Relaxed structures from a DFT study of the etch step *Sr + *OH + HF(g) + H2O(g) → *Sr-F + H2O(g) + H2O(g) (HF turning OH into H2O, with H2O as the proton's relay, with its F going to Sr) on hydroxylated tetragonal SrTiO3(001), SrO-ended, with 3.3 OH that bridge two Sr and 3.3 lattice OH per nm²

They can include metastable forms and reference structures, such as a clean host or a free molecule. Learned potentials proposed many of the starting structures, and made any amorphous part.

A slab (FH19O65Sr24Ti16), relaxed in r2SCAN+rVV10 with the first 52 atoms held:
125
Lattice="11.0046 0 0 0 11.0046 0 0 0 30" pbc="T T F"
H 7.202 3.811 6.001
H 1.052 4.454 6.002
H 1.699 9.312 6
H 6.559 9.95 6.001
O 7.132 3.881 6.954
O 1.125 4.382 6.954
O 1.627 9.383 6.953
O 6.628 9.88 6.954
H 2.567 8.441 7.75
H 5.689 10.823 7.749
H 8.071 2.937 7.75
H 0.185 5.322 7.752
O 5.189 0.32 8.47
O 8.568 2.433 8.471
O 10.689 5.822 8.472
O 3.065 7.939 8.47
Sr 2.659 0.046 8.571
O 10.838 0.168 8.592
O 2.918 2.586 8.591
Sr 0.096 2.71 8.569
Sr 5.461 2.849 8.569
Sr 2.797 5.41 8.571
Sr 8.16 5.549 8.572
O 5.336 5.67 8.591
O 8.421 8.091 8.593
Sr 5.598 8.211 8.57
Sr 10.963 8.352 8.569
Sr 8.299 10.91 8.571
O 6.912 4.096 10.231
O 1.341 4.164 10.23
O 1.41 9.598 10.231
O 6.843 9.667 10.232
Ti 10.989 0.018 10.427
O 6.875 1.38 10.446
Ti 2.769 2.735 10.428
O 9.629 4.127 10.438
Ti 5.487 5.519 10.428
O 1.373 6.882 10.445
Ti 8.273 8.237 10.431
O 4.128 9.629 10.438
Ti 5.491 0.014 10.511
O 1.373 1.379 10.488
Ti 8.268 2.739 10.513
O 4.128 4.127 10.488
Ti 10.993 5.516 10.512
O 6.875 6.882 10.488
Ti 2.765 8.243 10.513
O 9.63 9.63 10.49
O 4.135 1.363 10.721
O 9.615 1.387 10.722
O 4.112 6.889 10.72
O 9.636 6.866 10.723
Sr 2.702 0.038 12.432
Sr 0.056 2.706 12.429
Sr 5.459 2.805 12.427
O 2.594 2.909 12.43
O 8.129 2.938 12.42
O 0.132 5.335 12.442
O 5.66 5.365 12.433
Sr 2.792 5.451 12.435
Sr 8.198 5.557 12.437
Sr 5.547 8.214 12.435
Sr 10.967 8.312 12.442
O 2.617 8.41 12.436
O 8.098 8.404 12.442
O 5.63 10.819 12.428
O 0.164 10.856 12.428
Sr 8.282 10.952 12.441
O 4.113 1.341 14.146
O 9.613 1.394 14.138
O 9.624 6.842 14.182
O 4.107 6.872 14.165
O 6.831 1.415 14.294
Ti 8.255 2.748 14.323
O 4.143 4.113 14.346
Ti 0.004 5.522 14.339
Ti 5.515 0.03 14.354
Ti 10.97 0.024 14.438
O 1.371 1.386 14.39
Ti 2.767 2.73 14.44
Ti 5.481 5.52 14.432
O 1.361 6.875 14.396
O 6.859 6.909 14.407
Ti 2.769 8.261 14.359
O 9.653 9.616 14.354
O 9.634 4.111 14.502
Ti 8.267 8.276 14.453
O 4.145 9.604 14.472
O 6.928 4.126 14.595
O 1.343 4.155 14.632
O 1.427 9.602 14.63
O 6.87 9.695 14.656
Sr 8.219 5.617 16.241
Sr 2.686 0.082 16.287
O 10.839 0.157 16.262
O 8.366 2.355 16.334
O 2.965 2.627 16.28
Sr 0.009 2.684 16.28
Sr 5.521 2.875 16.258
Sr 2.766 5.376 16.285
O 5.331 5.591 16.293
O 8.457 8.136 16.288
Sr 5.548 8.168 16.287
Sr 0.001 8.375 16.315
O 5.247 0.379 16.379
O 10.76 5.838 16.445
O 3.016 7.888 16.397
Sr 8.297 10.837 16.511
H 8.073 2.893 17.103
H 2.578 8.437 17.126
H 5.655 10.807 17.106
H 0.193 5.383 17.2
O 1.693 9.434 17.894
O 6.439 9.765 17.921
O 7.555 4.103 18.079
O 1.078 4.267 18.053
H 9.022 3.585 18.625
H 10.685 3.623 18.714
F 9.011 0.758 18.818
O 9.862 3.055 18.79
H 1.622 4.118 18.83
H 9.435 1.652 18.855
H 7.075 4.244 18.897
H 1.7 9.417 18.853
H 6.465 9.904 18.869

A slab (FH15O63Sr24Ti16), relaxed in r2SCAN+rVV10 with the first 52 atoms held:
119
Lattice="11.0046 0 0 0 11.0046 0 0 0 30" pbc="T T F"
H 7.202 3.811 6.001
H 1.052 4.454 6.002
H 1.699 9.312 6
H 6.559 9.95 6.001
O 7.132 3.881 6.954
O 1.125 4.382 6.954
O 1.627 9.383 6.953
O 6.628 9.88 6.954
H 2.567 8.441 7.75
H 5.689 10.823 7.749
H 8.071 2.937 7.75
H 0.185 5.322 7.752
O 5.189 0.32 8.47
O 8.568 2.433 8.471
O 10.689 5.822 8.472
O 3.065 7.939 8.47
Sr 2.659 0.046 8.571
O 10.838 0.168 8.592
O 2.918 2.586 8.591
Sr 0.096 2.71 8.569
Sr 5.461 2.849 8.569
Sr 2.797 5.41 8.571
Sr 8.16 5.549 8.572
O 5.336 5.67 8.591
O 8.421 8.091 8.593
Sr 5.598 8.211 8.57
Sr 10.963 8.352 8.569
Sr 8.299 10.91 8.571
O 6.912 4.096 10.231
O 1.341 4.164 10.23
O 1.41 9.598 10.231
O 6.843 9.667 10.232
Ti 10.989 0.018 10.427
O 6.875 1.38 10.446
Ti 2.769 2.735 10.428
O 9.629 4.127 10.438
Ti 5.487 5.519 10.428
O 1.373 6.882 10.445
Ti 8.273 8.237 10.431
O 4.128 9.629 10.438
Ti 5.491 0.014 10.511
O 1.373 1.379 10.488
Ti 8.268 2.739 10.513
O 4.128 4.127 10.488
Ti 10.993 5.516 10.512
O 6.875 6.882 10.488
Ti 2.765 8.243 10.513
O 9.63 9.63 10.49
O 4.135 1.363 10.721
O 9.615 1.387 10.722
O 4.112 6.889 10.72
O 9.636 6.866 10.723
Sr 2.694 0.039 12.432
Sr 0.063 2.716 12.442
Sr 5.456 2.792 12.443
O 2.61 2.899 12.441
O 8.064 2.872 12.44
O 5.661 5.345 12.435
O 0.16 5.377 12.432
Sr 2.791 5.444 12.433
Sr 8.205 5.551 12.443
Sr 5.558 8.218 12.425
Sr 10.955 8.303 12.436
O 2.572 8.389 12.418
O 8.118 8.396 12.433
O 0.156 10.862 12.435
O 5.673 10.902 12.43
Sr 8.292 10.952 12.417
O 9.549 1.335 14.15
O 4.098 1.304 14.176
O 4.092 6.858 14.161
O 9.604 6.852 14.214
Ti 5.504 0.017 14.343
O 9.668 4.101 14.321
Ti 2.759 8.261 14.326
O 4.153 9.566 14.311
Ti 10.989 0.042 14.436
O 1.34 1.418 14.383
Ti 8.303 2.8 14.361
O 4.161 4.092 14.378
Ti 0.014 5.536 14.353
Ti 5.495 5.505 14.436
O 1.341 6.905 14.412
O 6.854 6.91 14.373
Ti 8.263 8.282 14.439
O 9.674 9.595 14.375
Ti 2.804 2.727 14.467
O 6.896 9.692 14.528
O 6.795 1.4 14.596
O 6.946 4.125 14.643
O 1.432 9.624 14.63
O 1.374 4.191 14.654
Sr 5.524 8.228 16.147
Sr 2.63 0.02 16.322
Sr 8.312 0.077 16.264
O 10.845 0.188 16.275
O 2.955 2.556 16.298
O 8.683 2.59 16.349
Sr 0.163 2.752 16.34
Sr 2.831 5.431 16.295
Sr 8.164 5.628 16.315
O 5.344 5.66 16.276
O 8.305 8.217 16.328
Sr 10.933 8.367 16.288
Sr 5.582 2.872 16.448
O 10.683 5.801 16.395
O 3.045 7.958 16.372
O 5.114 10.771 16.405
H 5.68 0.222 17.077
H 8.164 3.057 17.083
H 0.206 5.34 17.121
H 2.54 8.438 17.104
F 6.718 1.094 17.799
O 7.288 4.048 17.932
O 1.195 4.441 17.925
O 1.584 9.344 17.917
H 7.345 3.67 18.811
H 1.115 4.509 18.877
H 1.658 9.265 18.869

A slab (FH15O63Sr24Ti16), relaxed in r2SCAN+rVV10 with the first 52 atoms held:
119
Lattice="11.0046 0 0 0 11.0046 0 0 0 30" pbc="T T F"
H 7.202 3.811 6.001
H 1.052 4.454 6.002
H 1.699 9.312 6
H 6.559 9.95 6.001
O 7.132 3.881 6.954
O 1.125 4.382 6.954
O 1.627 9.383 6.953
O 6.628 9.88 6.954
H 2.567 8.441 7.75
H 5.689 10.823 7.749
H 8.071 2.937 7.75
H 0.185 5.322 7.752
O 5.189 0.32 8.47
O 8.568 2.433 8.471
O 10.689 5.822 8.472
O 3.065 7.939 8.47
Sr 2.659 0.046 8.571
O 10.838 0.168 8.592
O 2.918 2.586 8.591
Sr 0.096 2.71 8.569
Sr 5.461 2.849 8.569
Sr 2.797 5.41 8.571
Sr 8.16 5.549 8.572
O 5.336 5.67 8.591
O 8.421 8.091 8.593
Sr 5.598 8.211 8.57
Sr 10.963 8.352 8.569
Sr 8.299 10.91 8.571
O 6.912 4.096 10.231
O 1.341 4.164 10.23
O 1.41 9.598 10.231
O 6.843 9.667 10.232
Ti 10.989 0.018 10.427
O 6.875 1.38 10.446
Ti 2.769 2.735 10.428
O 9.629 4.127 10.438
Ti 5.487 5.519 10.428
O 1.373 6.882 10.445
Ti 8.273 8.237 10.431
O 4.128 9.629 10.438
Ti 5.491 0.014 10.511
O 1.373 1.379 10.488
Ti 8.268 2.739 10.513
O 4.128 4.127 10.488
Ti 10.993 5.516 10.512
O 6.875 6.882 10.488
Ti 2.765 8.243 10.513
O 9.63 9.63 10.49
O 4.135 1.363 10.721
O 9.615 1.387 10.722
O 4.112 6.889 10.72
O 9.636 6.866 10.723
Sr 2.696 0.039 12.433
Sr 0.051 2.714 12.432
Sr 5.465 2.805 12.433
O 2.594 2.908 12.431
O 8.104 2.906 12.432
O 0.149 5.349 12.432
O 5.66 5.349 12.43
Sr 2.787 5.451 12.433
Sr 8.201 5.538 12.433
Sr 5.553 8.213 12.431
Sr 10.971 8.305 12.433
O 2.605 8.413 12.432
O 8.095 8.412 12.431
O 0.157 10.851 12.432
O 5.65 10.852 12.433
Sr 8.292 10.952 12.433
O 4.135 1.362 14.147
O 9.614 1.386 14.144
O 4.114 6.891 14.14
O 9.635 6.865 14.141
Ti 5.489 0.011 14.339
Ti 10.99 0.016 14.436
O 1.371 1.383 14.376
O 6.872 1.382 14.421
Ti 2.768 2.737 14.437
Ti 8.264 2.735 14.352
O 4.129 4.127 14.368
O 9.632 4.126 14.431
Ti 5.487 5.519 14.436
Ti 10.991 5.514 14.351
O 1.372 6.886 14.416
O 6.873 6.885 14.377
Ti 2.764 8.239 14.352
Ti 8.273 8.238 14.434
O 4.133 9.63 14.436
O 9.631 9.629 14.37
O 6.915 4.1 14.631
O 1.344 4.167 14.631
O 1.413 9.602 14.632
O 6.847 9.671 14.626
Sr 2.656 0.052 16.297
O 10.836 0.164 16.272
O 2.919 2.594 16.272
Sr 0.088 2.707 16.293
Sr 5.463 2.858 16.301
Sr 2.791 5.406 16.301
Sr 8.166 5.552 16.294
O 5.332 5.667 16.271
O 8.422 8.095 16.273
Sr 5.601 8.21 16.291
Sr 10.967 8.353 16.298
Sr 8.293 10.9 16.299
O 5.183 0.334 16.408
O 8.561 2.428 16.392
O 10.696 5.827 16.39
O 3.065 7.933 16.391
H 8.07 2.938 17.113
H 0.184 5.32 17.113
H 2.57 8.44 17.112
H 5.685 10.823 17.086
F 6.657 9.838 17.799
O 7.14 3.89 17.905
O 1.114 4.374 17.907
O 1.636 9.383 17.905
H 7.202 3.819 18.858
H 1.045 4.439 18.86
H 1.713 9.321 18.858
